Relaxed structures from a DFT study of these cases:
- MoCl5 adsorbed on a full inhibitor layer of ethanethiol (bound by EtSH + OH* → C2H5S* + H2O; 4.5 per nm²) on amorphous Al2O3 with 7.2 OH per nm²
- the reaction [C2H5S]* + MoCl5 → Cl* + [C2H5S]MoCl4 at a full inhibitor layer of ethanethiol (bound by EtSH + OH* → C2H5S* + H2O; 4.5 per nm²) on amorphous Al2O3 with 7.2 OH per nm²
- the reaction O-H* + MoCl5 → O-MoCl4* + HCl at a full inhibitor layer of ethanethiol (bound by EtSH + OH* → C2H5S* + H2O; 4.5 per nm²) on amorphous Al2O3 with 7.2 OH per nm²
- the reaction MoCl5 → MoCl4* + Cl* at a full inhibitor layer of ethanethiol (bound by EtSH + OH* → C2H5S* + H2O; 4.5 per nm²) on amorphous Al2O3 with 7.2 OH per nm²
- MoCl5 adsorbed on a full inhibitor layer of ethanethiol (bound by EtSH + OH* → C2H5S* + H2O; 4.5 per nm²), less one molecule per cell, on amorphous Al2O3 with 7.2 OH per nm²
- the reaction O-H* + MoCl5 → O-MoCl4* + HCl at a full inhibitor layer of ethanethiol (bound by EtSH + OH* → C2H5S* + H2O; 4.5 per nm²), less one molecule per cell, on amorphous Al2O3 with 7.2 OH per nm²
- the reaction [C2H5S]* + MoCl5 → Cl* + [C2H5S]MoCl4 at a full inhibitor layer of ethanethiol (bound by EtSH + OH* → C2H5S* + H2O; 4.5 per nm²), less one molecule per cell, on amorphous Al2O3 with 7.2 OH per nm²

They can include metastable forms and reference structures, such as a clean host or a free molecule. Learned potentials proposed many of the starting structures, and made any amorphous part.

A slab (Al36C8Cl5H30MoO57S4, net moment 1 μB), relaxed in r2SCAN+rVV10 with the first 52 atoms held:
141
Lattice="10.3634 0 0 -0.0736 10.699 0 0 0 30" pbc="T T F"
H 0.559 4.656 6
H 9.607 0.713 6.199
H 5.632 10.403 6.731
O 0.467 5.129 6.829
O 9.748 10.666 6.761
H 9.216 6.821 7.071
O 5.081 10.394 7.52
H 5.85 3.325 7.611
H 1.074 0.032 7.696
O 8.667 6.339 7.703
O 9.895 2.857 7.856
O 7.309 9.059 7.923
O 7.394 1.112 8.008
O 5.21 2.731 8.013
O 2.407 3.369 8.13
Al 9.449 4.684 8.081
Al 1.776 5.05 8.104
O 2.843 6.349 8.106
Al 8.641 10.293 8.097
O 1.708 0.529 8.281
Al 1.059 2.227 8.485
Al 5.694 1.061 8.626
O 7.882 4.029 8.639
O 9.609 8.793 8.656
Al 8.473 2.212 8.85
Al 5.698 9.097 8.78
Al 8.071 7.672 8.858
O 3.776 9.044 9.201
Al 3.864 3.176 9.336
O 0.419 4.942 9.326
O 9.387 0.712 9.424
Al 3.141 7.388 9.432
O 4.031 1.361 9.509
O 6.329 7.542 9.528
Al 2.936 10.63 9.5
O 5.972 10.427 9.972
Al 6.879 4.149 10.114
O 0.801 2.328 10.245
O 5.134 4.168 10.174
Al 10.305 8.272 10.16
O 1.593 7.613 10.329
O 9.011 7.104 10.36
O 7.605 2.534 10.503
O 2.728 4.054 10.619
Al 0.226 0.58 10.739
O 4.096 6.629 10.674
Al 0.954 4.024 10.781
O 1.936 10.629 10.955
O 7.274 5.504 11.122
Al 5.875 6.843 11.183
O 9.971 9.604 11.252
Al 4.009 4.947 11.604
Al 5.885 10.14 11.648
Al 8.895 5.903 11.68
O 10.031 4.49 11.925
Al 8.064 1.866 12.082
Al 1.985 7.245 12.065
O 6.414 8.493 12.148
O 9.763 1.296 12.253
O 6.839 0.682 12.533
O 2.454 5.633 12.561
O 5.234 5.97 12.628
O 4.429 10.546 12.625
O 4.537 3.577 12.747
O 0.319 7.438 12.706
Al 2.581 10.398 12.683
Al 10.086 9.095 12.899
O 2.805 8.522 13.003
O 7.748 3.181 13.216
O 2.337 1.401 13.369
O 8.583 5.927 13.42
O 0.917 10.162 13.541
Al 0.447 1.162 13.749
Al 3.529 2.605 13.834
Al 6.066 3.462 13.753
Al 9.44 4.33 13.816
Al 7.037 8.524 13.875
Al 5.581 0.417 14.01
O 8.807 8.572 13.966
Al 2.165 5.319 14.294
Al 5.158 6.201 14.347
O 0.216 2.876 14.405
Al 9.733 6.93 14.43
O 5.156 2.034 14.501
O 0.442 5.468 14.534
H 1.175 3.251 14.658
O 6.827 10.131 14.7
O 2.553 3.704 14.753
O 6.057 7.544 14.841
Al 2.93 8.21 14.772
O 6.061 4.777 14.93
O 3.433 6.493 14.88
O 9.555 0.804 15.048
O 8.624 4.018 15.49
S 4.1 9.916 15.672
Al 8.118 10.651 15.762
Al 9.262 2.428 15.875
O 8.641 6.628 15.894
S 0.94 8.22 15.88
Al 7.463 5.257 15.999
H 2.899 1.224 16.141
O 7.706 1.55 16.458
H 8.517 7.367 16.521
C 3.129 0.318 16.707
H 1.225 6.024 16.888
H 2.122 10.493 16.906
C 1.204 7.041 17.281
H 7.534 1.671 17.419
O 10.113 2.534 17.424
H 3.359 7.229 17.545
S 8.523 9.28 17.503
H 4.828 1.154 17.744
H 4.523 4.353 17.784
S 6.53 5.701 17.94
H 0.294 7.134 17.875
H 6.246 8.72 17.921
C 3.89 0.642 17.975
H 5.965 3.347 17.954
C 2.431 7.365 18.107
C 5.47 4.247 18.319
H 9.749 10.227 18.381
H 6.585 10.397 18.42
H 2.394 8.387 18.488
C 6.943 9.369 18.453
H 4.044 10.431 18.533
H 3.296 1.302 18.605
Cl 2.077 3.541 19.001
H 2.464 6.683 18.96
Cl 0.588 0.158 19.057
Mo 10.248 2.784 19.189
Cl 7.974 1.931 19.442
Cl 9.53 4.903 19.46
C 5.261 4.169 19.819
H 7.541 7.886 19.906
C 7.177 8.914 19.879
H 4.706 3.266 20.08
H 4.692 5.029 20.176
H 6.22 4.147 20.336
H 6.231 8.951 20.423
H 7.887 9.566 20.387
Cl 0.191 2.292 21.414

A slab (Al36C8Cl4H29MoO57S4, net moment 1 μB), relaxed in r2SCAN+rVV10 with the first 52 atoms held:
139
Lattice="10.3634 0 0 -0.0736 10.699 0 0 0 30" pbc="T T F"
H 0.559 4.656 6
H 9.607 0.713 6.199
H 5.632 10.403 6.731
O 0.467 5.129 6.829
O 9.748 10.666 6.761
H 9.216 6.821 7.071
O 5.081 10.394 7.52
H 5.85 3.325 7.611
H 1.074 0.032 7.696
O 8.667 6.339 7.703
O 9.895 2.857 7.856
O 7.309 9.059 7.923
O 7.394 1.112 8.008
O 5.21 2.731 8.013
O 2.407 3.369 8.13
Al 9.449 4.684 8.081
Al 1.776 5.05 8.104
O 2.843 6.349 8.106
Al 8.641 10.293 8.097
O 1.708 0.529 8.281
Al 1.059 2.227 8.485
Al 5.694 1.061 8.626
O 7.882 4.029 8.639
O 9.609 8.793 8.656
Al 8.473 2.212 8.85
Al 5.698 9.097 8.78
Al 8.071 7.672 8.858
O 3.776 9.044 9.201
Al 3.864 3.176 9.336
O 0.419 4.942 9.326
O 9.387 0.712 9.424
Al 3.141 7.388 9.432
O 4.031 1.361 9.509
O 6.329 7.542 9.528
Al 2.936 10.63 9.5
O 5.972 10.427 9.972
Al 6.879 4.149 10.114
O 0.801 2.328 10.245
O 5.134 4.168 10.174
Al 10.305 8.272 10.16
O 1.593 7.613 10.329
O 9.011 7.104 10.36
O 7.605 2.534 10.503
O 2.728 4.054 10.619
Al 0.226 0.58 10.739
O 4.096 6.629 10.674
Al 0.954 4.024 10.781
O 1.936 10.629 10.955
O 7.274 5.504 11.122
Al 5.875 6.843 11.183
O 9.971 9.604 11.252
Al 4.009 4.947 11.604
Al 8.895 5.909 11.681
Al 5.882 10.139 11.65
O 10.03 4.491 11.924
Al 8.059 1.865 12.083
Al 1.978 7.242 12.065
O 9.758 1.298 12.244
O 6.406 8.494 12.156
O 6.838 0.679 12.536
O 2.452 5.632 12.563
O 5.237 5.967 12.631
O 4.43 10.547 12.636
O 0.309 7.43 12.697
Al 2.583 10.392 12.682
O 4.535 3.582 12.755
Al 10.077 9.087 12.898
O 2.805 8.516 13.001
O 7.74 3.182 13.215
O 2.338 1.396 13.364
O 8.578 5.918 13.419
O 0.914 10.156 13.531
Al 0.444 1.153 13.731
Al 3.528 2.602 13.833
Al 6.063 3.478 13.761
Al 9.445 4.329 13.801
Al 7.021 8.54 13.894
Al 5.592 0.425 14.016
O 8.792 8.563 13.954
Al 2.157 5.319 14.297
Al 5.153 6.208 14.349
O 0.219 2.868 14.381
Al 9.711 6.926 14.439
O 5.158 2.042 14.509
O 0.433 5.467 14.539
H 1.185 3.243 14.64
O 2.54 3.697 14.749
O 6.827 10.148 14.726
O 6.012 7.573 14.85
Al 2.925 8.206 14.77
O 3.426 6.487 14.888
O 9.543 0.792 15.02
O 6.064 4.793 14.952
O 8.639 4 15.477
S 4.066 9.923 15.688
Al 9.274 2.409 15.825
Al 8.151 10.601 15.806
O 8.606 6.634 15.894
S 0.919 8.231 15.853
H 2.707 1.156 16.021
Al 7.486 5.228 16.017
O 7.776 1.536 16.516
H 8.468 7.415 16.49
C 3.044 0.337 16.66
H 1.369 6.09 16.918
H 2.094 10.459 16.957
O 10.283 2.516 17.314
C 1.177 7.097 17.286
H 4.745 1.355 17.505
H 7.621 1.629 17.473
S 8.551 9.248 17.509
H 3.255 7.572 17.724
H 6.224 8.638 17.748
C 3.838 0.851 17.844
H 4.713 4.165 17.761
H 0.211 7.085 17.792
H 6.115 3.115 17.96
S 6.751 5.442 18.075
C 2.275 7.583 18.209
H 6.495 10.318 18.239
C 5.629 4.016 18.338
C 6.885 9.3 18.31
H 3.247 1.57 18.409
H 4.12 0.03 18.506
H 2.071 8.594 18.568
Cl 2.135 3.953 18.756
Mo 0.086 2.874 19.021
H 2.328 6.919 19.074
Cl 8.363 1.876 19.577
C 5.337 3.879 19.82
H 7.399 7.861 19.834
C 7.006 8.876 19.76
H 4.706 3.007 20.006
Cl 9.701 4.77 19.987
H 4.812 4.76 20.192
H 6.019 8.888 20.231
Cl 1.094 1.267 20.255
H 7.662 9.552 20.31
H 6.264 3.767 20.381

A slab (Al36C8H30O57S4), relaxed in r2SCAN+rVV10 with the first 52 atoms held:
135
Lattice="10.3634 0 0 -0.0736 10.699 0 0 0 27.5" pbc="T T F"
H 0.559 4.656 6
H 9.607 0.713 6.199
H 5.632 10.403 6.731
O 0.467 5.129 6.829
O 9.748 10.666 6.761
H 9.216 6.821 7.071
O 5.081 10.394 7.52
H 5.85 3.325 7.611
H 1.074 0.032 7.696
O 8.667 6.339 7.703
O 9.895 2.857 7.856
O 7.309 9.059 7.923
O 7.394 1.112 8.008
O 5.21 2.731 8.013
O 2.407 3.369 8.13
Al 9.449 4.684 8.081
Al 1.776 5.05 8.104
O 2.843 6.349 8.106
Al 8.641 10.293 8.097
O 1.708 0.529 8.281
Al 1.059 2.227 8.485
Al 5.694 1.061 8.626
O 7.882 4.029 8.639
O 9.609 8.793 8.656
Al 8.473 2.212 8.85
Al 5.698 9.097 8.78
Al 8.071 7.672 8.858
O 3.776 9.044 9.201
Al 3.864 3.176 9.336
O 0.419 4.942 9.326
O 9.387 0.712 9.424
Al 3.141 7.388 9.432
O 4.031 1.361 9.509
O 6.329 7.542 9.528
Al 2.936 10.63 9.5
O 5.972 10.427 9.972
Al 6.879 4.149 10.114
O 0.801 2.328 10.245
O 5.134 4.168 10.174
Al 10.305 8.272 10.16
O 1.593 7.613 10.329
O 9.011 7.104 10.36
O 7.605 2.534 10.503
O 2.728 4.054 10.619
Al 0.226 0.58 10.739
O 4.096 6.629 10.674
Al 0.954 4.024 10.781
O 1.936 10.629 10.955
O 7.274 5.504 11.122
Al 5.875 6.843 11.183
O 9.971 9.604 11.252
Al 4.009 4.947 11.604
Al 8.895 5.908 11.68
Al 5.881 10.139 11.651
O 10.031 4.497 11.915
Al 8.057 1.865 12.082
Al 1.974 7.252 12.07
O 9.749 1.283 12.248
O 6.403 8.497 12.168
O 6.845 0.67 12.543
O 2.459 5.643 12.562
O 5.243 5.968 12.637
O 4.433 10.551 12.643
O 4.547 3.58 12.733
O 0.305 7.433 12.7
Al 2.58 10.402 12.681
Al 10.067 9.087 12.902
O 2.805 8.527 13.007
O 7.728 3.201 13.184
O 2.344 1.399 13.349
O 8.577 5.906 13.418
O 0.908 10.154 13.542
Al 0.434 1.151 13.742
Al 6.068 3.5 13.741
Al 3.533 2.61 13.813
Al 9.457 4.307 13.784
Al 7.008 8.563 13.91
Al 5.594 0.448 14.009
O 8.779 8.551 13.962
O 0.25 2.876 14.302
Al 2.164 5.325 14.292
Al 5.158 6.225 14.348
Al 9.693 6.907 14.441
O 5.169 2.064 14.502
O 0.44 5.469 14.536
H 1.172 3.237 14.599
O 2.601 3.725 14.749
Al 2.937 8.23 14.776
O 6.804 10.168 14.762
O 3.431 6.509 14.892
O 5.971 7.615 14.864
O 6.074 4.81 14.959
O 9.559 0.809 15.068
O 8.686 3.968 15.439
S 3.968 10.024 15.728
Al 8.129 10.662 15.836
Al 9.395 2.431 15.945
O 8.567 6.587 15.918
S 0.913 8.19 15.866
H 2.842 1.407 15.951
Al 7.517 5.126 16.026
H 1.764 0.023 16.177
C 2.738 0.436 16.435
O 7.797 1.594 16.525
H 8.424 7.39 16.48
H 1.633 6.089 16.861
H 5.417 3.226 16.978
O 0.173 2.48 17.227
H 4.066 5.344 17.173
C 1.163 6.995 17.244
H 6.096 8.702 17.189
H 7.397 1.82 17.368
S 8.446 9.211 17.503
H 0.153 6.735 17.562
H 0.219 3.25 17.792
H 3.21 3.949 17.842
C 2.887 0.602 17.931
C 5.359 3.781 17.916
C 4.082 4.598 17.97
S 6.877 4.811 18.125
H 2.967 7.883 18.058
C 6.714 8.906 18.065
H 3.838 1.074 18.183
H 6.084 0.24 18.308
H 2.07 1.237 18.277
C 1.961 7.602 18.378
H 2.76 10.344 18.447
H 6.776 7.983 18.643
H 5.382 3.061 18.736
H 1.458 8.486 18.77
H 4 5.122 18.924
C 6.148 10.033 18.903
H 2.058 6.874 19.186
H 5.164 9.754 19.291
H 6.799 10.269 19.745

A slab (Al36C6ClH25O57S3), relaxed in r2SCAN+rVV10 with the first 52 atoms held:
128
Lattice="10.3634 0 0 -0.0736 10.699 0 0 0 30" pbc="T T F"
H 0.559 4.656 6
H 9.607 0.713 6.199
H 5.632 10.403 6.731
O 0.467 5.129 6.829
O 9.748 10.666 6.761
H 9.216 6.821 7.071
O 5.081 10.394 7.52
H 5.85 3.325 7.611
H 1.074 0.032 7.696
O 8.667 6.339 7.703
O 9.895 2.857 7.856
O 7.309 9.059 7.923
O 7.394 1.112 8.008
O 5.21 2.731 8.013
O 2.407 3.369 8.13
Al 9.449 4.684 8.081
Al 1.776 5.05 8.104
O 2.843 6.349 8.106
Al 8.641 10.293 8.097
O 1.708 0.529 8.281
Al 1.059 2.227 8.485
Al 5.694 1.061 8.626
O 7.882 4.029 8.639
O 9.609 8.793 8.656
Al 8.473 2.212 8.85
Al 5.698 9.097 8.78
Al 8.071 7.672 8.858
O 3.776 9.044 9.201
Al 3.864 3.176 9.336
O 0.419 4.942 9.326
O 9.387 0.712 9.424
Al 3.141 7.388 9.432
O 4.031 1.361 9.509
O 6.329 7.542 9.528
Al 2.936 10.63 9.5
O 5.972 10.427 9.972
Al 6.879 4.149 10.114
O 0.801 2.328 10.245
O 5.134 4.168 10.174
Al 10.305 8.272 10.16
O 1.593 7.613 10.329
O 9.011 7.104 10.36
O 7.605 2.534 10.503
O 2.728 4.054 10.619
Al 0.226 0.58 10.739
O 4.096 6.629 10.674
Al 0.954 4.024 10.781
O 1.936 10.629 10.955
O 7.274 5.504 11.122
Al 5.875 6.843 11.183
O 9.971 9.604 11.252
Al 4.009 4.947 11.604
Al 8.894 5.906 11.679
Al 5.882 10.14 11.652
O 10.03 4.495 11.914
Al 8.058 1.866 12.085
Al 1.977 7.252 12.069
O 9.749 1.281 12.248
O 6.404 8.497 12.168
O 6.844 0.673 12.544
O 2.458 5.642 12.559
O 5.242 5.971 12.634
O 4.433 10.552 12.64
O 4.548 3.586 12.742
O 0.308 7.436 12.704
Al 2.581 10.402 12.682
Al 10.068 9.092 12.902
O 2.805 8.526 13.007
O 7.736 3.198 13.196
O 2.343 1.4 13.349
O 8.578 5.905 13.418
O 0.911 10.154 13.544
Al 0.433 1.151 13.744
Al 3.532 2.609 13.817
Al 6.07 3.493 13.752
Al 9.455 4.304 13.786
Al 7.01 8.557 13.911
Al 5.591 0.444 14.01
O 8.781 8.555 13.955
O 0.241 2.876 14.304
Al 2.164 5.324 14.288
Al 5.155 6.221 14.346
Al 9.706 6.913 14.427
O 5.167 2.06 14.503
O 0.44 5.467 14.53
H 1.17 3.237 14.594
O 2.587 3.72 14.746
Al 2.938 8.225 14.777
O 6.799 10.161 14.76
O 3.431 6.503 14.89
O 5.982 7.602 14.869
O 6.085 4.815 14.954
O 9.557 0.805 15.067
O 8.689 3.976 15.463
S 3.969 10.021 15.724
Al 8.125 10.658 15.83
Al 9.394 2.427 15.945
O 8.578 6.612 15.894
S 0.922 8.179 15.873
H 2.833 1.398 15.954
Al 7.531 5.164 15.987
H 1.758 0.007 16.155
C 2.727 0.423 16.428
O 7.796 1.592 16.513
H 8.455 7.406 16.479
H 1.508 6.014 16.804
O 0.164 2.462 17.23
C 1.189 6.964 17.233
H 6.135 8.578 17.243
H 7.322 1.83 17.312
S 8.463 9.21 17.495
H 0.406 3.286 17.65
H 0.197 6.815 17.662
H 3.148 7.688 17.839
C 2.858 0.573 17.927
Cl 6.87 4.959 18.007
H 5.992 0.191 18.108
C 6.744 8.895 18.091
H 3.787 1.077 18.194
H 2.015 1.173 18.274
C 2.169 7.466 18.272
H 2.762 10.306 18.428
H 6.849 8.041 18.761
H 1.791 8.367 18.756
C 6.131 10.079 18.808
H 2.313 6.7 19.038
H 5.177 9.794 19.26
H 6.79 10.456 19.592
